Relaxed structures: Pm-3m LaSn3(100) on P-31m PbSb2O6(10-12)

5 cells of LaSn3(100) on 2 of PbSb2O6(10-12), with [02-1] along [1-210]; the film is strained by −0.4% and −0.6% in the plane and +0.7% along its normal. The learned potential PET-MAD placed the film on the substrate, for up to three pairs of terminations. DFT then relaxed up to 6 Å on each side of the interface, with the rest of the substrate held and the rest of the film rigid, and the same atoms of each slab alone.

The interface (15 La, 96 O, 16 Pb, 32 Sb and 45 Sn atoms), relaxed in r2SCAN+rVV10:
204
Lattice="10.6265 0 0 0 10.6449 0 0 0 46.08" pbc="T T F"
O 3.21 9.744 6.811
O 8.523 9.744 6.811
O 2.01 6.441 6.89
O 7.324 6.441 6.89
Sb 2.952 7.926 7.482
Sb 8.265 7.926 7.482
O 1.049 0.903 7.614
O 6.362 0.903 7.614
Pb 2.6 4.227 7.945
Pb 7.914 4.227 7.945
O 4.58 7.273 8.091
O 9.893 7.273 8.091
O 3.675 1.866 8.184
O 8.988 1.866 8.184
Sb 2.655 0.141 8.448
Sb 7.968 0.141 8.448
O 2.054 8.884 8.937
O 7.368 8.884 8.937
O 0.671 3.404 9.087
O 5.984 3.404 9.087
Sb 0.031 1.456 9.205
Sb 5.344 1.456 9.205
O 4.318 10.419 9.502
O 9.632 10.419 9.502
O 3.611 4.772 10.018
O 8.925 4.772 10.018
O 1.678 0.772 10.107
O 6.992 0.772 10.107
Pb 5.303 8.169 10.106
Pb 10.616 8.169 10.106
O 1.007 5.769 10.575
O 6.32 5.769 10.575
Sb 0 4.079 10.872
Sb 5.313 4.079 10.872
O 4.684 2.213 10.955
O 9.997 2.213 10.955
O 3.29 7.26 11.475
O 8.603 7.26 11.475
Sb 2.641 5.4 11.675
Sb 7.954 5.4 11.675
O 1.64 3.695 11.947
O 6.953 3.695 11.947
Pb 2.657 1.4 12.433
Pb 7.97 1.4 12.433
O 1.008 8.787 12.354
O 6.321 8.787 12.354
O 4.305 4.657 12.512
O 9.619 4.657 12.512
O 3.664 9.747 12.912
O 8.978 9.747 12.912
Sb 2.657 8.048 13.204
Sb 7.97 8.048 13.204
O 2.016 6.166 13.39
O 7.329 6.166 13.39
O 0.641 0.611 13.789
O 5.954 0.611 13.789
Sb 0 9.374 13.975
Sb 5.313 9.374 13.975
O 4.305 7.675 14.267
O 9.619 7.675 14.267
O 3.664 2.12 14.667
O 8.978 2.12 14.667
Pb 0 5.378 14.746
Pb 5.313 5.378 14.746
O 1.649 8.635 14.825
O 6.962 8.635 14.825
O 1.008 3.08 15.225
O 6.321 3.08 15.225
Sb 0 1.381 15.517
Sb 5.313 1.381 15.517
O 4.672 10.144 15.702
O 9.986 10.144 15.702
O 3.298 4.589 16.102
O 8.611 4.589 16.102
Sb 2.657 2.707 16.288
Sb 7.97 2.707 16.288
O 1.649 1.008 16.58
O 6.962 1.008 16.58
O 1.008 6.099 16.979
O 6.321 6.099 16.979
O 4.305 1.968 17.137
O 9.619 1.968 17.137
Pb 2.657 9.356 17.058
Pb 7.97 9.356 17.058
O 3.664 7.058 17.537
O 8.978 7.058 17.537
Sb 2.657 5.359 17.829
Sb 7.97 5.359 17.829
O 2.016 3.477 18.015
O 7.329 3.477 18.015
O 0.641 8.567 18.415
O 5.954 8.567 18.415
Sb 0 6.685 18.6
Sb 5.313 6.685 18.6
O 4.305 4.986 18.892
O 9.619 4.986 18.892
O 3.664 10.077 19.292
O 8.978 10.077 19.292
Pb 0 2.689 19.371
Pb 5.313 2.689 19.371
O 1.649 5.946 19.45
O 6.962 5.946 19.45
O 1.004 0.426 19.843
O 6.285 0.362 19.817
Sb 0.006 9.341 20.125
Sb 5.295 9.302 20.128
O 4.662 7.448 20.31
O 10.032 7.458 20.322
O 8.528 1.872 20.679
O 3.336 1.94 20.802
Sb 2.66 0.073 20.9
Sb 7.93 10.638 20.87
O 6.947 8.939 21.159
O 1.633 9.041 21.224
O 1.075 3.375 21.692
O 6.264 3.351 21.696
Pb 7.874 6.503 21.656
O 9.575 9.899 21.724
Pb 2.325 6.514 21.819
O 4.317 9.949 21.77
O 8.918 4.33 22.193
Sb 7.948 2.625 22.434
O 3.598 4.488 22.438
O 7.268 0.738 22.621
Sb 2.712 2.704 22.577
O 2.1 0.788 22.68
O 6.11 5.863 22.972
O 0.544 5.786 23.077
O 9.671 2.158 23.317
Sb 10.585 4.004 23.276
Sb 5.362 4.15 23.358
O 4.383 2.364 23.587
Pb 0.119 10.521 23.733
Pb 5.352 10.508 23.762
O 7.052 3.215 24.125
O 1.589 3.119 24.208
Sb 1.779 7.88 24.817
Sb 6.886 7.891 24.76
O 10.438 8.239 25.031
O 9.836 4.115 25.125
O 5.185 4.779 25.25
O 5.097 8.177 25.706
O 7.592 9.448 25.928
La 7.734 4.502 25.956
O 0.751 0.365 26.191
La 0.795 2.644 26.419
Sn 2.634 10.082 26.445
La 4.067 6.271 26.578
La 9.722 9.119 26.922
La 5.843 10.178 27.283
Sn 4.3 2.723 27.605
Sn 8.565 1.608 27.74
Sn 0.625 5.838 27.654
Sn 6.844 7.026 28.156
Sn 9.885 3.418 29.639
Sn 2.376 4.213 29.571
Sn 5.421 4.913 29.629
Sn 1.474 7.84 29.612
Sn 0.279 0.126 29.689
Sn 3.278 0.826 29.669
Sn 4.437 8.489 29.738
Sn 6.572 2.105 29.769
Sn 9.105 6.388 29.775
Sn 7.761 9.517 29.864
La 5.609 0.009 32.26
Sn 8.797 1.073 32.26
La 1.358 2.138 32.26
Sn 4.546 3.203 32.26
La 7.734 4.267 32.26
Sn 0.295 5.332 32.26
La 3.483 6.396 32.26
Sn 6.671 7.46 32.26
La 9.859 8.525 32.26
Sn 2.421 9.589 32.26
Sn 0.295 0.009 34.668
Sn 3.483 1.073 34.668
Sn 6.671 2.138 34.668
Sn 9.859 3.203 34.668
Sn 2.421 4.267 34.668
Sn 5.609 5.332 34.668
Sn 8.797 6.396 34.668
Sn 1.358 7.46 34.668
Sn 4.546 8.525 34.668
Sn 7.734 9.589 34.668
La 5.607 0.006 36.925
La 1.356 2.135 36.925
La 7.732 4.264 36.925
La 3.481 6.393 36.925
La 9.857 8.522 36.925
Sn 8.804 1.069 37.435
Sn 4.553 3.198 37.435
Sn 0.302 5.327 37.435
Sn 6.678 7.456 37.435
Sn 2.428 9.585 37.435
Sn 0.298 0.001 39.563
Sn 3.494 1.082 39.566
Sn 6.674 2.13 39.563
Sn 9.87 3.211 39.566
Sn 2.424 4.259 39.563
Sn 5.619 5.34 39.566
Sn 8.799 6.388 39.563
Sn 1.369 7.469 39.566
Sn 4.549 8.517 39.563
Sn 7.745 9.598 39.566

The strained slab of Pm-3m LaSn3(100) alone (15 La and 45 Sn atoms), relaxed in r2SCAN+rVV10:
60
Lattice="10.6265 0 0 0 10.6449 0 0 0 25.6" pbc="T T F"
Sn 8.911 1.078 6.618
Sn 4.66 3.205 6.62
Sn 0.41 5.335 6.623
Sn 6.785 7.464 6.615
Sn 2.535 9.592 6.623
La 5.724 0.012 6.83
La 1.472 2.141 6.831
La 7.847 4.271 6.83
La 3.599 6.399 6.83
La 9.971 8.529 6.83
Sn 0.414 0.01 9.053
Sn 3.6 1.078 9.054
Sn 6.789 2.141 9.053
Sn 9.976 3.209 9.053
Sn 2.541 4.267 9.052
Sn 5.726 5.338 9.054
Sn 8.912 6.399 9.053
Sn 1.473 7.462 9.053
Sn 4.663 8.527 9.052
Sn 7.851 9.596 9.054
La 5.725 0.011 11.463
Sn 8.913 1.076 11.463
La 1.474 2.14 11.463
Sn 4.662 3.205 11.463
La 7.85 4.269 11.463
Sn 0.411 5.334 11.463
La 3.599 6.398 11.463
Sn 6.787 7.463 11.463
La 9.975 8.527 11.463
Sn 2.537 9.592 11.463
Sn 0.411 0.011 13.872
Sn 3.599 1.076 13.872
Sn 6.787 2.14 13.872
Sn 9.975 3.205 13.872
Sn 2.537 4.269 13.872
Sn 5.725 5.334 13.872
Sn 8.913 6.398 13.872
Sn 1.474 7.463 13.872
Sn 4.662 8.527 13.872
Sn 7.85 9.592 13.872
La 5.723 0.008 16.129
La 1.472 2.137 16.129
La 7.848 4.266 16.129
La 3.597 6.395 16.129
La 9.973 8.524 16.129
Sn 8.92 1.072 16.639
Sn 4.669 3.201 16.639
Sn 0.418 5.33 16.639
Sn 6.794 7.459 16.639
Sn 2.544 9.588 16.639
Sn 0.414 0.003 18.767
Sn 3.61 1.084 18.77
Sn 6.79 2.132 18.767
Sn 9.986 3.213 18.77
Sn 2.539 4.261 18.767
Sn 5.735 5.342 18.77
Sn 8.915 6.39 18.767
Sn 1.484 7.471 18.77
Sn 4.665 8.519 18.767
Sn 7.86 9.6 18.77

The interface (15 La, 96 O, 16 Pb, 32 Sb and 45 Sn atoms), relaxed in r2SCAN+rVV10:
204
Lattice="10.6265 0 0 0 10.6449 0 0 0 46.08" pbc="T T F"
O 3.21 9.744 7.035
O 8.523 9.744 7.035
O 2.01 6.441 7.114
O 7.324 6.441 7.114
Sb 2.952 7.926 7.706
Sb 8.265 7.926 7.706
O 1.049 0.903 7.838
O 6.362 0.903 7.838
Pb 2.6 4.227 8.169
Pb 7.914 4.227 8.169
O 4.58 7.273 8.315
O 9.893 7.273 8.315
O 3.675 1.866 8.408
O 8.988 1.866 8.408
Sb 2.655 0.141 8.672
Sb 7.968 0.141 8.672
O 2.054 8.884 9.161
O 7.368 8.884 9.161
O 0.671 3.404 9.311
O 5.984 3.404 9.311
Sb 0.031 1.456 9.429
Sb 5.344 1.456 9.429
O 4.318 10.419 9.726
O 9.632 10.419 9.726
O 3.611 4.772 10.242
O 8.925 4.772 10.242
O 1.678 0.772 10.331
O 6.992 0.772 10.331
Pb 5.303 8.169 10.33
Pb 10.616 8.169 10.33
O 1.007 5.769 10.799
O 6.32 5.769 10.799
Sb 0 4.079 11.096
Sb 5.313 4.079 11.096
O 4.684 2.213 11.179
O 9.997 2.213 11.179
O 3.29 7.26 11.699
O 8.603 7.26 11.699
Sb 2.641 5.4 11.899
Sb 7.954 5.4 11.899
O 1.64 3.695 12.171
O 6.953 3.695 12.171
O 1.008 8.787 12.578
O 6.321 8.787 12.578
Pb 2.657 1.4 12.657
Pb 7.97 1.4 12.657
O 4.305 4.657 12.736
O 9.619 4.657 12.736
O 3.664 9.747 13.136
O 8.978 9.747 13.136
Sb 2.657 8.048 13.428
Sb 7.97 8.048 13.428
O 2.016 6.166 13.614
O 7.329 6.166 13.614
O 0.641 0.611 14.013
O 5.954 0.611 14.013
Sb 0 9.374 14.199
Sb 5.313 9.374 14.199
O 4.305 7.675 14.491
O 9.619 7.675 14.491
O 3.664 2.12 14.891
O 8.978 2.12 14.891
Pb 0 5.378 14.97
Pb 5.313 5.378 14.97
O 1.649 8.635 15.049
O 6.962 8.635 15.049
O 1.008 3.08 15.448
O 6.321 3.08 15.448
Sb 0 1.381 15.741
Sb 5.313 1.381 15.741
O 4.672 10.144 15.926
O 9.986 10.144 15.926
O 3.298 4.589 16.326
O 8.611 4.589 16.326
Sb 2.657 2.707 16.511
Sb 7.97 2.707 16.511
O 1.649 1.008 16.804
O 6.962 1.008 16.804
O 1.008 6.099 17.203
O 6.321 6.099 17.203
Pb 2.657 9.356 17.282
Pb 7.97 9.356 17.282
O 4.305 1.968 17.361
O 9.619 1.968 17.361
O 3.664 7.058 17.761
O 8.978 7.058 17.761
Sb 2.657 5.359 18.053
Sb 7.97 5.359 18.053
O 2.016 3.477 18.239
O 7.329 3.477 18.239
O 0.641 8.567 18.638
O 5.954 8.567 18.638
Sb 0 6.685 18.824
Sb 5.313 6.685 18.824
O 4.305 4.986 19.116
O 9.619 4.986 19.116
O 3.664 10.077 19.516
O 8.978 10.077 19.516
Pb 0 2.689 19.595
Pb 5.313 2.689 19.595
O 1.649 5.946 19.674
O 6.962 5.946 19.674
O 0.98 0.376 20.049
O 6.342 0.395 20.036
Sb 5.321 9.345 20.341
Sb 10.621 9.312 20.355
O 4.638 7.486 20.537
O 9.985 7.45 20.56
O 3.192 1.945 20.901
O 8.631 1.893 20.987
Sb 2.634 0.043 21.095
Sb 7.968 0.02 21.121
O 1.655 8.985 21.435
O 6.949 8.979 21.423
O 6.349 3.337 21.908
O 1.02 3.486 21.928
O 4.349 10.098 21.917
Pb 2.667 6.729 21.968
O 9.616 9.891 21.984
Pb 8.01 6.754 22.299
O 8.983 4.386 22.526
O 3.7 4.352 22.567
Sb 8.018 2.64 22.74
Sb 2.661 2.671 22.67
O 1.948 0.783 22.832
O 7.367 0.726 22.883
O 5.968 5.71 23.428
O 0.697 5.875 23.526
O 3.893 7.933 23.527
O 4.311 2.099 23.612
Sb 5.351 3.838 23.568
Sb 0.019 4.008 23.569
O 9.717 2.233 23.696
Pb 5.339 10.425 24.012
Pb 0.051 10.576 24.08
O 7.003 3.092 24.383
O 1.729 3.18 24.379
O 6.562 8.269 24.358
O 9.126 7.351 24.567
Sb 5.051 6.998 24.687
O 1.04 8.55 25.127
O 9.947 4.592 25.302
Sb 0.209 6.701 25.312
O 4.751 4.094 25.441
Sn 7.917 8.361 25.963
Sn 2.908 2.878 26.294
Sn 6.269 3.473 26.926
Sn 1.616 9.196 27.027
Sn 7.86 0.682 27.136
Sn 9.26 3.849 27.123
Sn 2.517 5.697 27.224
Sn 0.275 1.236 27.282
Sn 4.514 9.88 27.272
Sn 5.64 7.075 27.614
Sn 10.602 6.696 28.594
Sn 4.373 4.586 29.516
La 5.424 1.407 29.635
La 1.147 3.565 29.669
La 7.599 5.585 29.729
La 3.157 7.773 29.739
La 9.709 9.826 29.702
Sn 2.251 0.398 29.763
Sn 6.47 8.886 29.819
Sn 8.611 2.321 29.855
Sn 7.547 0.306 32.073
Sn 0.109 1.371 32.073
Sn 3.297 2.435 32.073
Sn 6.485 3.5 32.073
Sn 9.673 4.564 32.073
Sn 2.234 5.629 32.073
Sn 5.422 6.693 32.073
Sn 8.61 7.758 32.073
Sn 1.171 8.822 32.073
Sn 4.359 9.887 32.073
Sn 2.234 0.306 34.481
La 5.422 1.371 34.481
Sn 8.61 2.435 34.481
La 1.171 3.5 34.481
Sn 4.359 4.564 34.481
La 7.547 5.629 34.481
Sn 0.109 6.693 34.481
La 3.297 7.758 34.481
Sn 6.485 8.822 34.481
La 9.673 9.887 34.481
Sn 7.545 0.301 36.831
Sn 0.113 1.364 36.829
Sn 3.294 2.43 36.831
Sn 6.489 3.493 36.829
Sn 9.67 4.559 36.831
Sn 2.238 5.622 36.829
Sn 5.42 6.688 36.831
Sn 8.614 7.751 36.829
Sn 1.169 8.817 36.831
Sn 4.363 9.88 36.829
Sn 2.222 0.31 39.101
La 5.408 1.372 39.102
Sn 8.598 2.439 39.101
La 1.158 3.501 39.102
Sn 4.347 4.568 39.101
La 7.534 5.63 39.102
Sn 0.096 6.697 39.101
La 3.283 7.759 39.102
Sn 6.472 8.826 39.101
La 9.659 9.888 39.102

The strained slab of Pm-3m LaSn3(100) alone (15 La and 45 Sn atoms), relaxed in r2SCAN+rVV10:
60
Lattice="10.6265 0 0 0 10.6449 0 0 0 25.6" pbc="T T F"
Sn 7.488 0.313 6.691
Sn 0.048 1.383 6.693
Sn 3.235 2.441 6.692
Sn 6.426 3.511 6.694
Sn 9.609 4.566 6.691
Sn 2.177 5.639 6.693
Sn 5.36 6.699 6.69
Sn 8.548 7.772 6.693
Sn 1.113 8.829 6.691
Sn 4.297 9.898 6.693
Sn 2.173 0.314 8.857
Sn 8.549 2.442 8.857
Sn 4.299 4.572 8.857
Sn 0.048 6.7 8.852
Sn 6.423 8.83 8.854
La 5.362 1.379 9.426
La 1.112 3.509 9.427
La 7.488 5.638 9.426
La 3.236 7.766 9.427
La 9.613 9.894 9.427
Sn 7.487 0.314 11.755
Sn 0.049 1.379 11.755
Sn 3.237 2.443 11.755
Sn 6.425 3.508 11.755
Sn 9.613 4.572 11.755
Sn 2.174 5.637 11.755
Sn 5.362 6.701 11.755
Sn 8.55 7.766 11.755
Sn 1.111 8.83 11.755
Sn 4.299 9.895 11.755
Sn 2.174 0.314 14.164
La 5.362 1.379 14.164
Sn 8.55 2.443 14.164
La 1.111 3.508 14.164
Sn 4.299 4.572 14.164
La 7.487 5.637 14.164
Sn 0.049 6.701 14.164
La 3.237 7.766 14.164
Sn 6.425 8.83 14.164
La 9.613 9.895 14.164
Sn 7.485 0.309 16.513
Sn 0.053 1.372 16.511
Sn 3.234 2.438 16.513
Sn 6.429 3.501 16.511
Sn 9.61 4.567 16.513
Sn 2.178 5.63 16.511
Sn 5.36 6.696 16.513
Sn 8.554 7.759 16.511
Sn 1.109 8.825 16.513
Sn 4.303 9.888 16.511
Sn 2.162 0.318 18.783
La 5.349 1.38 18.784
Sn 8.538 2.447 18.783
La 1.098 3.509 18.784
Sn 4.287 4.576 18.783
La 7.474 5.638 18.784
Sn 0.036 6.705 18.783
La 3.223 7.767 18.784
Sn 6.412 8.834 18.783
La 9.599 9.896 18.784
